Relaxed structures: F-43m LuNiSb(110) on P-4m2 Ga2AsP(112) [zincblende (110)]

3 cells of LuNiSb(110) on 2 of Ga2AsP(112), with [1-1-2] along [11-1]; the film is strained by +3.3% and +3.1% in the plane and −2.1% along its normal. The learned potential PET-MAD placed the film on the substrate, for up to three pairs of terminations. DFT then relaxed up to 6 Å on each side of the interface, with the rest of the substrate held and the rest of the film rigid, and the same atoms of each slab alone.

The interface (24 As, 48 Ga, 33 Lu, 33 Ni, 24 P and 33 Sb atoms), relaxed in r2SCAN+rVV10:
195
Lattice="0 7.8446 0 -11.0655 0 0 0 0 60.48" pbc="T T F"
As -8.109 5.832 7.485
As -2.576 5.832 7.485
P -8.148 1.844 7.606
P -2.615 1.844 7.606
Ga -9.244 3.817 8.161
Ga -3.711 3.817 8.161
Ga -9.33 7.78 8.197
Ga -3.797 7.78 8.197
Ga -6.902 1.84 9.626
Ga -1.369 1.84 9.626
As -5.54 3.853 9.716
As -0.007 3.853 9.716
Ga -6.939 5.849 9.662
Ga -1.406 5.849 9.662
P -5.535 7.756 9.755
P -0.003 7.756 9.755
As -8.27 1.891 11.67
As -2.737 1.891 11.67
Ga -9.678 3.877 11.721
Ga -4.145 3.877 11.721
P -8.279 5.8 11.662
P -2.746 5.8 11.662
Ga -9.654 7.736 11.676
Ga -4.122 7.736 11.676
P -5.533 3.842 13.641
P 0 3.842 13.641
Ga -6.916 5.769 13.607
Ga -1.383 5.769 13.607
As -5.533 7.764 13.641
As 0 7.764 13.641
Ga -6.916 1.915 13.675
Ga -1.383 1.915 13.675
P -8.299 1.891 15.602
P -2.766 1.891 15.602
Ga -9.682 3.817 15.568
Ga -4.15 3.817 15.568
As -8.299 5.813 15.602
As -2.766 5.813 15.602
Ga -9.682 7.809 15.636
Ga -4.15 7.809 15.636
Ga -6.916 1.866 17.529
Ga -1.383 1.866 17.529
As -5.533 3.862 17.563
As 0 3.862 17.563
Ga -6.916 5.858 17.598
Ga -1.383 5.858 17.598
P -5.533 7.784 17.563
P 0 7.784 17.563
As -8.299 1.911 19.524
As -2.766 1.911 19.524
P -8.299 5.833 19.524
P -2.766 5.833 19.524
Ga -9.682 7.76 19.49
Ga -4.15 7.76 19.49
Ga -9.682 3.907 19.559
Ga -4.15 3.907 19.559
Ga -6.916 1.956 21.52
Ga -1.383 1.956 21.52
P -5.533 3.882 21.485
P 0 3.882 21.485
Ga -6.916 5.809 21.451
Ga -1.383 5.809 21.451
As -5.533 7.804 21.485
As 0 7.804 21.485
P -8.299 1.931 23.447
P -2.766 1.931 23.447
Ga -9.682 3.858 23.412
Ga -4.15 3.858 23.412
As -8.299 5.853 23.447
As -2.766 5.853 23.447
Ga -9.682 0.004 23.481
Ga -4.15 0.004 23.481
Ga -1.384 1.848 25.362
Ga -6.941 1.907 25.395
As -5.514 3.873 25.393
As -0.055 3.874 25.396
Ga -6.931 5.845 25.445
Ga -1.32 5.951 25.403
P -10.978 7.844 25.439
P -5.59 7.806 25.405
Ga -3.952 3.997 27.242
As -2.764 1.874 27.347
P -8.412 5.726 27.332
P -2.718 5.973 27.27
Ga -4.25 7.788 27.349
Ga -9.579 7.771 27.399
As -8.278 2.009 27.467
Ga -9.871 3.854 27.463
Ga -6.952 5.538 29.115
P -5.072 4.11 29.224
Ga -6.6 2.316 29.259
As -5.843 7.771 29.288
Ga -1.467 1.833 29.404
Ga -1.79 5.926 29.446
As -10.966 7.761 29.42
P -0.038 3.813 29.514
Ni -6.266 1.242 31.349
Lu -9.126 1.383 31.305
Lu -4.965 6.186 31.285
Sb -3.295 1.195 31.523
Ni -10.05 3.987 31.549
Sb -7.442 4.033 31.496
Lu -1.708 3.921 31.574
Ni -2.403 6.492 31.685
Sb -10.881 6.451 31.824
Sb -7.096 0.015 33.477
Lu -5.268 2.62 33.51
Ni -9.841 0.081 33.605
Ni -6.191 5.212 33.578
Ni -2.544 2.613 33.701
Sb -10.801 2.655 33.65
Sb -3.434 5.226 33.721
Lu -1.567 0.1 33.767
Lu -8.916 5.298 33.751
Ni -6.191 1.325 35.728
Lu -5.292 6.579 35.749
Lu -8.918 1.35 35.764
Sb -3.472 1.335 35.802
Ni -9.871 3.923 35.81
Sb -7.084 3.922 35.767
Lu -1.565 3.946 35.807
Ni -2.526 6.543 35.833
Sb -10.799 6.564 35.807
Ni -9.882 0.012 37.925
Sb -7.119 0.015 37.924
Lu -1.571 0.034 37.924
Sb -10.807 2.63 37.924
Lu -5.259 2.649 37.924
Ni -2.505 2.627 37.925
Ni -6.193 5.242 37.925
Sb -3.43 5.245 37.924
Lu -8.948 5.264 37.924
Lu -8.948 1.342 40.07
Ni -6.193 1.32 40.071
Sb -3.43 1.322 40.07
Ni -9.882 3.935 40.071
Sb -7.119 3.937 40.07
Lu -1.571 3.957 40.07
Ni -2.505 6.55 40.071
Sb -10.807 6.552 40.07
Lu -5.259 6.571 40.07
Ni -9.882 0.012 42.216
Sb -7.119 0.015 42.216
Lu -1.571 0.034 42.216
Sb -10.807 2.63 42.216
Lu -5.259 2.649 42.216
Ni -2.505 2.627 42.216
Ni -6.193 5.242 42.216
Sb -3.43 5.245 42.216
Lu -8.948 5.264 42.216
Lu -8.948 1.342 44.361
Ni -6.193 1.32 44.362
Sb -3.43 1.322 44.361
Ni -9.882 3.935 44.362
Sb -7.119 3.937 44.361
Lu -1.571 3.957 44.361
Ni -2.505 6.55 44.362
Sb -10.807 6.552 44.361
Lu -5.259 6.571 44.361
Ni -9.882 0.012 46.508
Sb -7.119 0.015 46.507
Lu -1.571 0.034 46.507
Sb -10.807 2.63 46.507
Lu -5.259 2.649 46.507
Ni -2.505 2.627 46.508
Ni -6.193 5.242 46.508
Sb -3.43 5.245 46.507
Lu -8.948 5.264 46.507
Lu -8.944 1.347 48.641
Sb -3.426 1.328 48.647
Sb -7.115 3.943 48.647
Lu -1.567 3.962 48.641
Sb -10.803 6.558 48.647
Lu -5.255 6.577 48.641
Ni -6.197 1.319 48.651
Ni -9.885 3.933 48.651
Ni -2.508 6.548 48.651
Ni -9.866 0.035 50.792
Sb -7.122 0.007 50.8
Lu -1.563 0.049 50.805
Sb -10.811 2.622 50.8
Ni -2.489 2.649 50.792
Lu -5.251 2.664 50.805
Sb -3.434 5.237 50.8
Lu -8.94 5.279 50.805
Ni -6.178 5.264 50.792
Ni -6.169 1.363 52.775
Ni -9.858 3.977 52.775
Ni -2.481 6.592 52.775
Lu -8.944 1.35 52.909
Lu -1.567 3.965 52.909
Lu -5.255 6.579 52.909
Sb -3.446 1.299 53.014
Sb -7.135 3.914 53.014
Sb -10.823 6.528 53.014

The strained slab of F-43m LuNiSb(110) alone (33 Lu, 33 Ni and 33 Sb atoms), relaxed in r2SCAN+rVV10:
99
Lattice="0 7.8446 0 -11.0655 0 0 0 0 35.84" pbc="T T F"
Sb -3.448 1.295 7.134
Sb -7.137 3.91 7.134
Sb -10.825 6.525 7.134
Lu -8.943 1.351 7.272
Lu -1.565 3.966 7.272
Lu -5.254 6.581 7.272
Ni -6.188 1.331 7.408
Ni -9.876 3.946 7.408
Ni -2.499 6.561 7.408
Lu -1.568 0.039 9.332
Sb -10.823 2.608 9.347
Lu -5.257 2.655 9.332
Sb -3.446 5.223 9.347
Lu -8.945 5.269 9.332
Sb -7.134 7.837 9.347
Ni -9.85 0.056 9.361
Ni -2.473 2.671 9.361
Ni -6.162 5.286 9.361
Lu -8.945 1.344 11.493
Ni -6.204 1.303 11.498
Sb -3.432 1.319 11.489
Ni -9.892 3.918 11.498
Sb -7.12 3.934 11.489
Lu -1.568 3.959 11.493
Sb -10.809 6.548 11.489
Ni -2.515 6.533 11.498
Lu -5.257 6.574 11.493
Ni -9.888 0.002 13.63
Sb -7.125 0.004 13.629
Lu -1.577 0.024 13.629
Sb -10.813 2.619 13.629
Lu -5.265 2.639 13.629
Ni -2.511 2.617 13.63
Ni -6.199 5.231 13.63
Sb -3.436 5.234 13.629
Lu -8.954 5.253 13.629
Lu -8.954 1.331 15.775
Ni -6.199 1.309 15.775
Sb -3.436 1.312 15.775
Ni -9.888 3.924 15.775
Sb -7.125 3.927 15.775
Lu -1.577 3.946 15.775
Sb -10.813 6.542 15.775
Ni -2.511 6.539 15.775
Lu -5.265 6.561 15.775
Ni -9.888 0.002 17.921
Sb -7.125 0.004 17.92
Lu -1.577 0.024 17.92
Sb -10.813 2.619 17.92
Lu -5.265 2.639 17.92
Ni -2.511 2.617 17.921
Ni -6.199 5.231 17.921
Sb -3.436 5.234 17.92
Lu -8.954 5.253 17.92
Lu -8.954 1.331 20.066
Ni -6.199 1.309 20.067
Sb -3.436 1.312 20.066
Ni -9.888 3.924 20.067
Sb -7.125 3.927 20.066
Lu -1.577 3.946 20.066
Sb -10.813 6.542 20.066
Ni -2.511 6.539 20.067
Lu -5.265 6.561 20.066
Ni -9.888 0.002 22.212
Sb -7.125 0.004 22.212
Lu -1.577 0.024 22.212
Sb -10.813 2.619 22.212
Lu -5.265 2.639 22.212
Ni -2.511 2.617 22.212
Ni -6.199 5.231 22.212
Sb -3.436 5.234 22.212
Lu -8.954 5.253 22.212
Lu -8.95 1.336 24.345
Lu -1.573 3.951 24.345
Lu -5.261 6.566 24.345
Ni -6.203 1.308 24.356
Sb -3.432 1.317 24.352
Ni -9.891 3.923 24.356
Sb -7.121 3.932 24.352
Sb -10.809 6.547 24.352
Ni -2.514 6.538 24.356
Ni -9.872 0.024 26.497
Lu -1.569 0.039 26.51
Sb -10.817 2.612 26.504
Ni -2.495 2.639 26.497
Lu -5.257 2.653 26.51
Sb -3.44 5.226 26.504
Lu -8.946 5.268 26.51
Ni -6.183 5.254 26.497
Sb -7.128 7.841 26.504
Ni -6.175 1.352 28.48
Ni -9.864 3.967 28.48
Ni -2.487 6.582 28.48
Lu -8.95 1.339 28.614
Lu -1.573 3.954 28.614
Lu -5.261 6.569 28.614
Sb -3.452 1.288 28.719
Sb -7.141 3.903 28.719
Sb -10.829 6.518 28.719
